Relaxed surfaces of Na2NiC4O3N4H6 (P-1)

Miller indices refer to the conventional cell with roughly a = 7.4 Å, b = 8.9 Å, c = 15.1 Å, alpha = 89.1°, beta = 87.5°, gamma = 84.5°. A slab's termination, or an adsorbate's site, needn't be the most stable one. Unless it was free, the lattice is the bulk crystal's, which may come from another functional.

A (-112) slab (48 C, 72 H, 48 N, 24 Na, 12 Ni and 36 O atoms), relaxed in r2SCAN with the first 129 atoms held:
240
Lattice="12.051 0 0 -1.5809 18.5627 0 0 0 30.1872" pbc="T T F"
N -0.496 9.829 11.566
C 11.368 1.212 11.676
C 10.579 10.424 11.788
Na 2.382 16.146 11.766
H 3.634 8.637 11.858
N 5.843 8.341 12.032
O 2.714 8.877 12.036
Na 5.746 15.012 11.982
N -0.027 15.466 12.044
Ni 9.826 2.107 12.112
H 2.24 8.027 12.09
O 3.523 14.1 12.14
O 8.034 15.939 12.058
Na 6.778 6.018 12.219
Ni 9.056 11.35 12.193
O 9.073 6.936 12.332
H 7.879 16.843 12.374
C 8.302 3.051 12.488
O 4.488 5.335 12.519
C 7.554 12.299 12.635
N 7.34 3.669 12.697
N 1.229 6.411 12.651
H 8.963 7.791 12.774
C -0.261 14.626 12.817
H 8.428 15.499 12.828
N 6.623 12.93 12.933
H 3.232 13.648 12.942
C 9.177 0.663 13.043
H 9.49 6.385 13.01
H 5.943 0.252 13.132
Na 4.997 3.082 13.146
C 0.817 5.501 13.249
H 4.051 5.911 13.16
H -1.077 18.341 13.282
H 5.182 11.078 13.35
N 1.79 11.796 13.359
H -0.015 9.227 13.464
C 8.674 10.1 13.475
H -0.549 16.935 13.518
N 2.654 2.494 13.595
N 7.184 18.315 13.641
C 0.859 12.427 13.657
O 5.506 0.828 13.773
C 1.692 3.113 13.804
H 0.534 7.883 13.918
O -0.66 17.79 13.96
Na 3.217 0.145 14.073
Ni -0.642 13.376 14.099
Ni 0.168 4.056 14.18
O 0.379 8.787 14.234
N 8.44 9.26 14.248
O 4.89 10.626 14.152
H 6.173 16.699 14.202
Na 2.668 9.714 14.31
O 5.699 15.849 14.256
N 2.57 16.385 14.26
H 4.779 16.089 14.434
Na 6.031 8.58 14.526
C 9.885 14.302 14.504
H 5.957 0.638 14.617
C 10.677 4.951 14.616
O 6.888 6.36 14.624
N 8.909 14.897 14.726
H 4.872 11.346 14.81
N 9.684 5.483 14.918
H 7.809 6.152 14.862
N 3.812 7.568 14.891
C 11.589 2.596 15.081
H 6.366 5.699 15.099
C 2.358 15.641 15.13
Na 6.705 13.904 15.278
C -0.999 12.166 15.426
H 8.625 3.546 15.458
C 3.402 6.649 15.475
N 5.307 3.762 15.639
N 11.179 1.677 15.666
H 7.182 3.093 15.695
H 8.538 16.462 15.747
N 4.501 12.91 15.83
O 8.103 2.885 15.933
C 4.314 4.294 15.941
H 9.034 8.607 15.939
Na 8.96 0.665 16.031
H 8.631 11.718 16.123
C 3.525 13.506 16.053
Na -1.308 18.094 16.247
O 2.561 0.458 16.323
N 10.84 11.423 16.297
O 7.711 11.958 16.301
N 4.97 18.547 16.309
Ni 2.772 5.189 16.377
H 7.237 11.109 16.355
O 8.52 17.182 16.404
Na -0.276 9.099 16.484
Ni 2.002 14.432 16.458
H 2.406 1.362 16.638
O 2.019 10.018 16.597
C 1.248 6.132 16.753
O 9.485 8.417 16.784
N 6.226 9.493 16.915
C 0.5 15.38 16.9
N 0.286 6.75 16.962
H 1.909 10.873 17.039
H 2.955 0.018 17.093
C 4.736 17.708 17.082
N -0.431 16.011 17.198
H 8.229 16.73 17.206
C 2.123 3.744 17.307
H 2.436 9.466 17.275
H 10.94 3.334 17.397
Na 9.994 6.163 17.411
H 9.048 8.993 17.425
H 5.501 2.86 17.546
C 5.814 8.582 17.514
H 10.179 14.16 17.615
N 6.787 14.878 17.624
H 4.982 12.309 17.729
C 1.62 13.181 17.74
H 6.028 1.454 17.783
N 1.711 2.834 17.906
N 7.651 5.576 17.86
C 5.856 15.509 17.922
O 10.503 3.91 18.038
C 6.689 6.194 18.068
O 5.918 2.309 18.225
H 5.531 10.965 18.183
Na 8.214 3.227 18.337
Ni 4.355 16.458 18.364
H 0.7 1.218 18.467
H 10.265 2.295 8.134
N 7.055 12.662 8.112
O 11.174 2.101 8.405
N 8.266 3.371 8.514
C 6.913 11.693 8.74
C 7.831 2.402 8.994
H 11.335 2.784 9.067
H 11.206 8.114 9.089
N 8.905 8.598 9.099
H 6.393 14.023 9.065
H 5.729 15.426 9.13
H -0.949 15.535 9.087
N 7.912 17.742 9.096
Na 10.141 18.512 9.096
H 7.013 6.346 9.222
H 7.53 4.894 9.375
C 8.031 9.312 9.39
C 7.028 18.454 9.354
O 6.26 14.812 9.644
O -1.172 16.334 9.577
Ni 7.155 0.907 9.817
O -0.335 7.679 9.786
O 7.379 5.729 9.864
Ni 6.563 10.31 9.901
Na 8.52 15.448 9.86
H -0.237 12.813 10.065
Na 9.564 6.55 10.155
O 0.722 12.79 10.213
N 9.823 13.443 10.184
C 5.632 1.819 10.281
Na 0.854 5.758 10.325
C 5.023 11.198 10.354
H 3.206 3.543 10.471
H -0.315 8.372 10.485
H -0.799 16.151 10.465
N 4.639 2.339 10.599
N 10.915 4.467 10.611
N 4.025 11.721 10.646
C 4.914 17.99 10.651
O 2.496 4.152 10.769
C 9.499 12.624 10.946
H 0.841 13.461 10.894
Na 1.793 10.89 11.117
H 3.614 0.543 11.232
C 10.476 3.568 11.209
C 6.138 9.069 11.17
N 4.503 17.04 11.182
N 0.291 0.652 11.362
H 2.167 0.072 11.458
H 2.149 3.683 11.542
H 3.657 13.345 11.526
O 1.514 18.376 11.602
H 3.799 5.14 11.861
Ni 5.165 7.135 18.449
O 9.899 13.743 18.442
N 9.203 0.97 18.476
O 5.399 11.875 18.487
N 1.322 12.326 18.469
O 0.225 0.376 18.562
H 11.34 0.606 18.674
H 11.203 4.138 18.68
Na 7.652 12.806 18.665
C 2.816 17.375 18.746
C 3.597 8.024 18.809
Na -0.975 11.625 18.771
O -0.149 9.405 18.885
N 1.833 17.975 18.927
N 2.577 8.554 18.989
H 9.822 14.512 19.044
H 0.865 5.592 19.143
H 0.79 9.179 19.051
N 8.893 10.716 19.215
C 8.883 0.232 19.323
C 4.497 5.663 19.309
H -0.651 8.691 19.304
Na -0.393 16.926 19.476
C 3.894 15.152 19.571
N 4.064 4.713 19.823
O 0.407 5.049 19.8
C 8.473 9.78 19.769
N 10.365 6.875 19.876
N 9.423 16.141 19.914
H 3.259 0.911 20.055
H -0.306 5.663 20.088
C 9.372 7.406 20.18
C 8.415 16.664 20.172
Na 2.104 3.521 20.33
N 3.562 14.299 20.289
Na 5.478 2.791 20.435
O 7.737 3.394 20.643
Ni 7.831 8.294 20.612
H 1.627 15.019 20.602
Ni 6.859 17.545 20.577
Na 4.679 12.186 20.669
O 0.725 15.356 20.726
O 3.299 1.574 20.774
C 6.34 9.288 21.047
O 6.944 12.919 20.964
H 7.576 4.241 21.138
C 5.356 18.501 21.065
H 8.115 2.781 21.28
N 5.473 10.03 21.268
N 6.037 0.617 21.356
H 3.88 1.13 21.412
C 7.235 6.744 21.403
H 7.31 12.226 21.522
H 6.846 13.712 21.543
H 0.368 14.845 21.456
C 6.501 16.167 21.74
N 6.945 5.696 21.815
N 6.357 15.211 22.384

A (-112) slab (80 C, 120 H, 80 N, 40 Na, 20 Ni and 60 O atoms), relaxed in r2SCAN with the first 138 atoms held:
400
Lattice="12.051 0 0 -1.5809 18.5627 0 0 0 38.7166" pbc="T T F"
N 4.501 12.91 15.83
O 8.103 2.885 15.933
C 4.314 4.294 15.941
H 9.034 8.607 15.939
Na 8.96 0.665 16.031
H 8.631 11.718 16.123
C 3.525 13.506 16.053
Na -1.308 18.094 16.247
O 2.561 0.458 16.323
N 10.84 11.423 16.297
O 7.711 11.958 16.301
N 4.97 18.547 16.309
Ni 2.772 5.189 16.377
H 7.237 11.109 16.355
O 8.52 17.182 16.404
Na -0.276 9.099 16.484
Ni 2.002 14.432 16.458
H 2.406 1.362 16.638
O 2.019 10.018 16.597
C 1.248 6.132 16.753
O 9.485 8.417 16.784
N 6.226 9.493 16.915
C 0.5 15.38 16.9
N 0.286 6.75 16.962
H 1.909 10.873 17.039
H 2.955 0.018 17.093
C 4.736 17.708 17.082
N -0.431 16.011 17.198
H 8.229 16.73 17.206
C 2.123 3.744 17.307
H 2.436 9.466 17.275
H 10.94 3.334 17.397
Na 9.994 6.163 17.411
H 9.048 8.993 17.425
H 5.501 2.86 17.546
C 5.814 8.582 17.514
H 10.179 14.16 17.615
N 6.787 14.878 17.624
H 4.982 12.309 17.729
C 1.62 13.181 17.74
H 6.028 1.454 17.783
N 1.711 2.834 17.906
N 7.651 5.576 17.86
C 5.856 15.509 17.922
O 10.503 3.91 18.038
C 6.689 6.194 18.068
O 5.918 2.309 18.225
H 5.531 10.965 18.183
Na 8.214 3.227 18.337
Ni 5.165 7.138 18.445
O 9.887 13.708 18.417
Ni 4.355 16.458 18.364
O 0.226 0.368 18.521
N 9.148 0.904 18.525
H 0.7 1.218 18.467
O 5.376 11.869 18.499
N 1.386 12.342 18.512
Na 7.665 12.795 18.575
H 11.357 0.608 18.699
Na 11.028 11.662 18.79
C 2.831 17.384 18.769
H 10.955 3.72 18.882
C 3.623 8.033 18.881
O -0.166 9.442 18.889
N 1.855 17.979 18.991
H 0.755 9.234 19.127
H 9.869 14.428 19.075
N 2.63 8.564 19.183
N 8.809 10.649 19.155
C 4.535 5.678 19.346
C 8.936 0.16 19.395
H -0.688 8.78 19.363
Na -0.349 16.985 19.543
H 1.571 6.628 19.723
C 8.399 9.731 19.74
C 3.998 15.248 19.691
N 4.125 4.759 19.931
N 10.304 6.844 19.903
H 3.065 0.981 20.011
H 0.128 6.175 19.96
N 9.498 15.992 20.095
O 1.049 5.966 20.197
C 9.311 7.375 20.205
H 1.98 11.689 20.204
Na 1.906 3.746 20.296
C 8.522 16.587 20.318
H 1.577 14.8 20.388
Na 5.27 2.613 20.512
N 11.548 3.066 20.574
O 7.558 3.54 20.588
Ni 7.769 8.27 20.641
H 0.183 14.191 20.62
N 3.786 14.504 20.561
O 0.657 15.04 20.565
O 3.047 1.701 20.669
Na 4.721 12.181 20.749
Ni 6.999 17.513 20.723
H 7.403 4.443 20.903
O 7.016 13.1 20.861
C 6.245 9.214 21.018
O 2.431 11.498 21.048
N 5.283 9.832 21.227
N -0.828 12.575 21.18
C 5.497 18.462 21.164
C 11.314 2.227 21.346
H 6.906 13.955 21.304
H 7.952 3.099 21.357
N 6.147 0.53 21.463
H 2.755 1.249 21.471
H 7.433 12.548 21.54
C 7.12 6.826 21.572
H 3.886 6.415 21.662
Na 2.94 9.245 21.675
H 1.994 12.075 21.689
H 10.498 5.942 21.811
C 10.811 11.664 21.779
H 3.125 17.241 21.88
N -0.267 17.96 21.888
H 11.026 4.535 22.047
H 9.98 15.391 21.994
C 6.617 16.263 22.004
N 0.597 8.658 22.124
C 0.383 0.028 22.187
N 6.708 5.915 22.171
O 3.449 6.992 22.303
C -0.365 9.276 22.333
H 10.529 14.046 22.448
O 10.915 5.39 22.489
Ni 10.932 0.976 22.628
Na 1.16 6.309 22.602
H 5.697 4.299 22.731
Ni 10.162 10.22 22.71
O 2.833 16.789 22.682
O 5.223 3.45 22.786
N 2.094 3.986 22.79
O 10.373 14.95 22.763
N 6.383 15.424 22.777
Na 0.611 15.877 22.839
H 10.3 2.259 8.175
N 7.198 12.594 8.23
O 11.217 2.035 8.396
N 8.343 3.296 8.537
C 7.043 11.619 8.845
C 7.884 2.333 9.005
H 11.45 2.735 9.017
H 11.158 8.051 9.134
H 6.428 13.949 9.114
N 7.923 17.664 9.075
Na 10.152 18.44 9.071
H 7.235 6.321 9.209
N 9.002 8.508 9.185
H 5.732 15.339 9.152
H -1.061 15.412 9.229
C 7.043 18.379 9.34
H 7.673 4.849 9.389
C 8.125 9.219 9.471
O -1.164 16.292 9.613
O 6.252 14.733 9.687
Ni 7.186 0.844 9.819
O -0.284 7.655 9.777
O 7.518 5.686 9.875
Na 8.5 15.421 9.946
Ni 6.656 10.218 9.97
O 0.94 12.756 10.242
H -0.018 12.891 10.182
N 10.004 13.493 10.183
C 5.683 1.78 10.299
Na 0.987 5.787 10.257
Na 9.671 6.503 10.369
H -0.205 8.367 10.447
C 5.126 11.118 10.417
H 3.286 3.537 10.477
H -0.751 16.176 10.492
N 4.704 2.32 10.627
N 11.088 4.455 10.578
O 2.547 4.125 10.742
N 4.131 11.647 10.71
C 4.941 17.936 10.666
H 1.247 13.486 10.79
C 9.669 12.673 10.938
C 10.628 3.574 11.186
C 6.17 8.949 11.188
Na 1.888 10.829 11.165
N 4.54 16.993 11.217
H 3.637 0.594 11.29
N 0.315 0.55 11.357
H 3.591 13.261 11.373
H 2.196 0.084 11.493
H 2.163 3.633 11.483
N -0.374 9.839 11.524
C 11.423 1.164 11.663
O 1.547 18.416 11.655
C 10.706 10.441 11.752
H 3.735 5.079 11.942
O 3.342 14.029 11.935
Na 2.401 16.235 11.88
N 5.816 8.199 12.009
H 3.751 8.598 11.981
O 2.809 8.832 12.028
Na 5.664 14.916 12.006
Ni 9.926 2.138 12.083
N 0.088 15.45 12.057
O 7.93 15.927 12.116
Na 6.721 5.939 12.188
H 2.34 8.002 12.214
Ni 9.189 11.383 12.155
C 8.399 3.086 12.434
H 7.759 16.831 12.425
O 8.971 6.873 12.501
N 7.411 3.664 12.632
O 4.464 5.261 12.56
N 1.239 6.406 12.602
C 7.685 12.337 12.599
H 3.026 13.592 12.74
H 8.833 7.753 12.888
N 6.75 12.953 12.914
C -0.188 14.643 12.852
H 8.317 15.491 12.894
C 9.194 0.708 12.976
H 6.058 0.273 13.173
Na 5.116 3.028 13.202
C 0.84 5.522 13.249
H 4.107 5.889 13.204
H 9.329 6.354 13.24
H 5.149 11.062 13.28
H -1.068 18.271 13.283
C 8.733 10.107 13.391
N 1.818 11.809 13.442
N 2.68 2.521 13.495
H 0.023 9.236 13.451
N 7.143 18.372 13.55
H -0.489 16.899 13.592
C 0.89 12.447 13.736
O 5.552 0.8 13.804
C 1.726 3.126 13.777
H 0.529 7.889 13.947
O -0.613 17.777 13.98
Na 3.247 0.15 14.116
O 4.912 10.63 14.111
Ni -0.609 13.411 14.139
Ni 0.216 4.075 14.195
O 0.417 8.808 14.228
N 8.448 9.272 14.152
O 5.658 15.835 14.239
H 6.132 16.683 14.201
N 2.576 16.394 14.275
Na 2.707 9.724 14.373
Na 6.051 8.589 14.536
C 9.905 14.332 14.504
H 4.762 16.068 14.521
C 10.712 4.94 14.637
O 6.831 6.319 14.631
H 5.971 0.602 14.669
N 8.917 14.917 14.695
N 3.804 7.529 14.82
H 4.909 11.363 14.755
N 9.701 5.442 14.926
H 7.738 6.117 14.91
C 11.621 2.59 15.045
C 2.36 15.643 15.14
H 6.289 5.719 15.163
Na 6.72 13.894 15.315
C 3.395 6.634 15.442
C -0.996 12.189 15.448
H 8.613 3.576 15.489
N 11.187 1.649 15.572
N 5.3 3.756 15.626
H 7.177 3.1 15.726
H 8.551 16.457 15.754
C 9.397 1.895 23.018
H 4.316 3.686 23.025
C 8.618 11.12 23.124
O 4.83 12.527 23.137
Na 3.964 14.75 23.133
N 8.416 2.488 23.221
H 3.891 6.792 23.153
N 1.742 13.673 23.328
H 2.792 17.518 23.334
N 7.627 11.667 23.401
H 5.751 12.334 23.388
C 9.531 8.75 23.597
H 4.312 11.888 23.645
C 1.879 3.238 23.656
Na 6.226 1.487 23.881
C 1.34 12.769 23.942
C 8.96 18.319 23.935
H 6.658 9.745 24.024
N 3.28 9.93 24.142
N 9.132 7.815 24.163
N 3.997 0.501 24.282
H 5.221 9.294 24.278
H 8.019 4.025 24.368
C 3.024 1.087 24.541
O 6.143 9.067 24.482
C 2.279 10.443 24.451
H 6.95 14.84 24.53
Na 6.9 6.823 24.643
Na 10.243 5.661 24.77
N 4.497 6.146 24.844
O 0.465 6.619 24.826
N 8.716 17.57 24.792
H 6.568 17.864 24.76
Ni 0.724 11.321 24.874
O 5.638 18.103 24.881
Ni 1.503 2.011 24.952
O 8.027 4.768 24.997
Na 9.738 15.263 25.038
H 5.172 17.253 24.975
H 0.335 7.529 25.13
O -0.035 16.173 25.093
C -0.817 12.255 25.207
C -0.021 2.93 25.365
N 10.258 12.856 25.4
O 7.432 14.635 25.351
N 4.176 15.583 25.465
H -0.185 17.019 25.546
N 11.077 3.542 25.632
C 4.241 5.317 25.623
H 0.852 6.181 25.605
H 7.811 4.347 25.84
C 0.083 9.888 25.835
H 0.333 15.613 25.802
H 8.986 9.555 25.949
H 3.633 9.072 25.969
Na 7.882 12.411 25.959
H 7.022 15.194 26.026
C 3.762 14.685 26.085
C 1.055 0.723 26.175
N 6.237 2.444 26.163
H 2.887 18.408 26.166
H 9.764 1.679 26.344
H 4.136 7.664 26.273
N 5.59 11.706 26.353
C 5.304 3.077 26.451
N -0.336 9.001 26.466
O 8.595 10.18 26.572
C 4.633 12.309 26.626
O 4.04 8.542 26.671
H 3.433 17.071 26.664
Ni 3.793 4.034 26.854
H 10.644 7.379 26.921
O 3.28 17.986 26.944
N -0.842 18.425 26.89
O 10.173 6.538 27.048
Na 6.321 9.473 26.98
Ni 3.111 13.249 27.024
O 9.407 1.27 27.143
N 7.184 7.176 27.09
Na 7.115 0.385 27.228
C 2.256 4.951 27.225
H 9.238 6.776 27.165
H 9.331 10.445 27.157
C 1.529 14.132 27.341
Na 8.962 17.712 27.31
N 1.272 5.546 27.417
O 9.828 15.514 27.435
N 0.501 14.658 27.482
H -1.282 15.29 27.592
H 9.31 2.043 27.737
N 6.77 16.822 27.705
H 11.024 11.92 27.776
Na 11.12 4.508 27.929
C 6.82 6.415 27.897
C 2.437 11.788 27.894
H 9.33 14.794 27.85
C 3.297 2.703 28.019
C 6.357 15.901 28.29
N 1.994 10.848 28.417
O 10.509 11.338 28.352
N 8.288 13.047 28.432
N 8.898 3.738 28.451
H 1.129 7.051 28.549
H 9.757 11.916 28.61
N 2.963 1.838 28.721
C 7.886 4.255 28.706
C 7.286 13.558 28.74
Na 3.412 8.911 28.859
Na 0.023 9.663 28.863
H 1.037 2.545 29.045
Ni 6.326 5.132 29.097
Na 2.507 18.292 29.111
O 0.136 2.888 29.158
Ni 5.732 14.43 29.163
O 1.219 7.714 29.261
O 5.646 9.542 29.25
O 6.338 0.456 29.489
C 4.815 6.079 29.566
C 4.227 15.417 29.571
N 3.907 6.749 29.85
H 5.471 10.379 29.758
N 3.352 16.159 29.761
H 11.83 2.411 29.911
H 1.839 7.271 29.863
H 5.988 8.912 29.891
C 5.156 12.89 29.988
H 6.229 1.254 30.061
H 5.077 18.316 30.063
C 5.928 3.732 30.219
N 4.884 11.848 30.424
N 5.758 2.768 30.844

A (111) slab (32 C, 48 H, 32 N, 16 Na, 8 Ni and 24 O atoms), relaxed in r2SCAN with the first 55 atoms held:
160
Lattice="10.7223 0 0 3.9542 15.9785 0 0 0 27.3818" pbc="T T F"
N 10.541 13.965 11.298
O 7.752 15.013 11.331
H 3.676 12.259 11.599
Ni 1.072 2.783 12.132
Ni 8.575 10.319 12.071
H 4.491 4.748 12.584
H 10.251 15.142 12.872
C 1.446 4.338 13.023
N 6.255 7.414 12.978
O 2.955 7.824 13.079
N 4.375 11.119 13.076
C 2.257 1.865 13.183
N 7.855 2.753 13.168
Na 7.246 5.128 13.194
C 9.732 9.423 13.179
O 5.48 13.938 13.193
H 3.88 7.649 13.297
C 8.574 11.714 13.252
H 5.337 12.99 13.335
O 4.947 4.377 13.353
H 2.479 7.027 13.381
H 4.615 14.327 13.393
N 13.221 14.676 13.391
Na 5.445 2.017 13.494
Na 12.783 10.006 13.494
N 1.623 5.336 13.597
H 10.229 5.684 13.595
H 12.365 12.984 13.606
O 9.897 15.634 13.635
H 9.507 7.022 13.652
C 6.27 8.297 13.735
H 10.964 12.363 13.691
N 3.035 1.28 13.82
C 8.633 2.168 13.805
O 9.364 6.074 13.795
C 5.112 10.588 13.808
Na 7.598 14.884 13.793
N 10.469 8.892 13.912
O 11.889 12.187 13.909
N 8.59 12.598 14.009
C 13.398 15.674 13.965
H 4.593 4.87 14.115
H 10.353 15.263 14.403
Ni 9.818 1.25 14.856
Ni 6.269 9.693 14.916
H 11.168 7.753 15.388
C 10.247 2.811 15.711
O 7.092 4.998 15.656
N 4.303 6.046 15.69
H 9.988 10.273 15.651
H 6.808 4.084 15.814
H 6.291 5.515 15.839
N 5.736 2.342 15.935
H 2.579 2.399 15.874
N 2.53 9.928 15.905
H 6.539 9.407 7.233
N 8.714 12.908 7.445
N 10.484 9.021 7.898
N 11.904 5.255 7.99
H 2.317 6.983 8.021
H 12.525 8.413 7.974
O 6.585 9.958 8.021
Na 6.545 12.395 7.995
N 2.224 0.787 8.081
H 4.363 14.393 8.122
H 5.677 15.196 8.129
C 9.435 12.431 8.22
O 2.55 7.886 8.29
O 5.299 14.277 8.304
H 7.416 9.701 8.447
C 10.504 10.061 8.42
C 2.509 1.811 8.544
C 1.882 4.452 8.457
Na 10.231 6.738 8.906
Ni 3.053 3.362 9.377
Ni 10.54 11.599 9.431
H 5.358 9.49 9.543
N 8.35 8.042 10.117
C 3.668 4.873 10.185
C 4.258 2.387 10.35
H 13.731 12.182 10.253
O 5.003 9.087 10.352
N 6.718 11.947 10.377
C 11.707 10.709 10.506
C 10.548 13.069 10.549
H 6.662 4.096 10.598
N 9.866 4.459 10.551
H 8.091 4.705 10.591
Na 6.175 7.003 10.633
Na 2.876 7.983 10.613
O 7.819 0.919 10.685
H 6.861 1.069 10.72
N 4.093 5.839 10.678
Na 5.615 14.167 10.728
O 7.146 4.911 10.774
O 3.465 12.812 10.822
N 0.26 0.16 10.932
O 11.401 7.111 10.933
C 8.466 8.915 10.879
N 5.031 1.801 10.999
H 5.138 9.755 11.037
C 7.436 11.3 11.024
Na 12.862 14.915 11.013
C 10.599 3.754 11.118
N 12.491 10.109 11.123
H 8.56 14.53 11.099
H 7.974 15.935 11.12
H 8.176 1.622 11.242
C 0.586 1.196 11.345
H 11.274 6.236 11.323
H 10.972 7.726 11.54
C 0.281 0.318 15.888
C 7.514 8.769 15.898
Na 1.944 5.16 15.985
N 10.578 3.848 16.121
C 6.332 11.11 16.089
O 11.438 7.209 16.153
O 7.703 15.014 16.215
C 4.4 6.96 16.41
N 8.354 8.18 16.445
Na 12.079 12 16.361
Na 8.67 12.872 16.352
H 6.765 15.246 16.381
H 8.203 15.825 16.362
O 2.883 3.033 16.537
H 3.852 2.97 16.476
Na 9.089 5.859 16.53
C 3.294 9.312 16.532
O 9.92 10.762 16.485
H 4.251 12.438 16.535
H 3.78 13.889 16.539
N 10.724 14.097 16.503
N 4.983 15.663 16.52
C 6.482 1.732 16.595
H 11.892 7.851 16.71
N 6.39 12.03 16.805
O 3.495 12.993 16.776
C 11.043 15.139 16.92
H 9.479 10.098 17.036
Ni 4.496 8.386 17.548
Ni 7.66 0.754 17.619
H 1.642 2.642 18.112
H 6.011 13.184 18.244
C 8.393 2.282 18.343
C 5.745 7.464 18.547
C 4.45 9.779 18.746
C 12.762 15.787 18.682
O 1.116 2.247 18.822
H 10.977 2.7 18.802
N 8.988 3.187 18.763
O 12.298 11.471 18.771
Na 1.052 0.002 18.93
H 12.963 10.779 18.931
N 6.57 6.874 19.111
O 5.769 13.685 19.054
Na 3.446 12.911 19.171
H 11.546 11.236 19.319
N 13.505 15.167 19.329
N 4.295 10.707 19.435
H 6.164 13.17 19.765

A (11-1) slab (32 C, 48 H, 32 N, 16 Na, 8 Ni and 24 O atoms), relaxed in r2SCAN with the first 72 atoms held:
160
Lattice="10.7223 0 0 -4.4562 16.3691 0 0 0 27.9915" pbc="T T F"
Na 2.457 6.411 11.538
O 8.003 6.858 11.722
Na 5.908 5.777 11.904
H 8.804 6.355 11.939
N 7.24 10.196 12.018
N 4.035 13.689 12.067
N 4.203 1.797 12.342
N 0.069 6.067 12.41
C 3.73 12.605 12.362
O 7.411 0.448 12.458
Ni 0.003 3.068 12.533
C 0.037 4.903 12.459
C 0.004 1.242 12.617
H -2.563 13.018 12.554
O -3.504 13.265 12.628
N -0.012 0.079 12.664
H 8.336 0.468 12.737
H 3.722 3.993 12.677
O 3.82 4.943 12.828
H -0.22 8 12.764
Ni 3.301 10.879 12.797
N -0.781 12.414 12.846
H 6.785 12.413 12.762
O -0.574 8.88 12.987
N 6.986 3.913 13.097
H 6.936 0.07 13.222
C 2.927 9.133 13.202
H 3.241 0.25 13.424
N 2.75 8.011 13.461
Na 7.849 8.437 13.614
H 4.866 7.757 13.699
H 3.927 5.021 13.792
O 5.731 7.336 13.818
H -0.118 9.131 13.803
C -0.075 12.427 13.771
C 1.137 3.092 13.971
C 7.692 3.897 14.021
H 4.902 1.967 14.199
C 4.448 10.93 14.22
H 4.491 14.227 14.188
O -1.358 16.021 14.173
H -0.494 15.6 14.292
Na -3.477 14.92 14.377
N 1.623 15.346 14.531
H 5.588 6.738 14.567
H 1.893 6.918 14.769
C 1.446 14.224 14.789
N 1.843 3.075 14.894
O 4.947 14.478 15.004
N 5.154 10.944 15.146
O 5.009 2.045 15.163
H -2.412 10.944 15.229
Ni 1.072 12.478 15.194
H 4.593 15.357 15.228
H 5.107 2.995 15.314
H 0.493 6.52 15.254
N -1.882 6.909 15.328
C 8.825 5.746 15.374
O 7.877 10.092 15.364
H 6.936 10.339 15.437
C 8.792 2.085 15.532
Ni 8.826 3.92 15.458
O 1.418 6.54 15.533
N 8.76 0.922 15.581
N 4.626 5.191 15.65
C 0.643 10.752 15.63
N 0.337 9.668 15.925
N -2.868 13.161 15.973
H 0.025 0.633 16.052
Na 2.921 1.211 16.088
O 0.826 0.131 16.27
Na 6.372 0.577 16.453
H 3.034 14.44 7.775
N 0.236 0.977 7.941
N 2.743 10.538 8.09
O 2.945 13.867 8.542
H 3.84 13.488 8.648
C 1.07 1.242 8.706
C 3.698 10.343 8.724
H -2.144 11.927 8.81
H 9.596 0.018 8.941
Na 1.169 12.243 8.918
H 1.674 7.484 9.077
N 5.71 13.079 9.203
H 5.908 4.324 9.292
O -1.424 12.143 9.412
C 5.513 11.961 9.469
H -1.664 13.04 9.727
O 4.619 16.273 9.761
C 2.329 3.308 9.933
O 1.355 7.803 9.927
H 1.538 8.752 9.91
Ni 5.118 10.227 9.901
H 4.527 4.265 9.97
N 2.495 4.461 9.958
H 9.034 0.826 10.073
Ni 2.31 1.47 10.05
O 5.48 4.132 10.131
C -2.024 16.015 10.148
N -1.926 14.854 10.21
C 4.774 8.47 10.301
N 8.628 2.764 10.411
N 4.615 7.36 10.61
H -0.105 14.423 10.565
Na 2.818 15.139 10.641
O 0.76 13.994 10.713
N 1.132 10.732 10.762
H 8.196 7.244 10.863
Na 6.181 14.689 10.973
C 9.483 2.946 11.18
C 6.433 10.208 11.176
C 3.481 1.65 11.436
Na 6.477 2.4 11.423
Na -1.157 10.572 11.374
C 2.012 10.804 11.518
H 0.586 13.44 11.489
H 3.787 9.917 16.503
C 2.361 12.553 16.474
Na 2.352 4.589 16.568
C 5.348 5.338 16.556
Na 5.53 12.785 16.618
C -0.654 4.042 16.811
C -2.06 13.149 16.816
Na -1.809 8.668 17.018
H -3.823 16.113 17.129
N 3.24 12.625 17.23
O 3.613 9.363 17.278
Na 1.555 8.218 17.351
H 4.478 8.935 17.426
N -0.242 15.997 17.382
N 0.201 4.224 17.581
C -0.401 14.887 17.691
C 6.397 7.342 17.843
N 6.299 8.503 17.782
O 3.349 2.857 17.861
Ni 6.519 5.518 17.941
H -0.205 6.162 17.918
N 6.334 2.528 18.033
H 4.302 2.723 18.022
C 6.5 3.68 18.058
Ni -0.745 13.13 18.091
H 2.835 14.605 18.081
O 3.018 15.554 18.065
O -0.247 7.084 18.231
H 6.037 10.317 18.265
C -1.14 11.396 18.522
O 5.797 11.215 18.579
H 2.921 2.664 18.7
N -1.337 10.278 18.788
H 2.699 15.873 18.915
H -0.767 6.97 19.05
Na 3.204 11.114 19.074
H 6.517 11.43 19.182
C 7.759 5.746 19.285
H 0.533 9.87 19.343
C 0.674 13.015 19.268
O 1.428 9.49 19.449
N 1.63 12.819 19.902
N 8.593 6.012 20.05
H 1.339 8.917 20.217
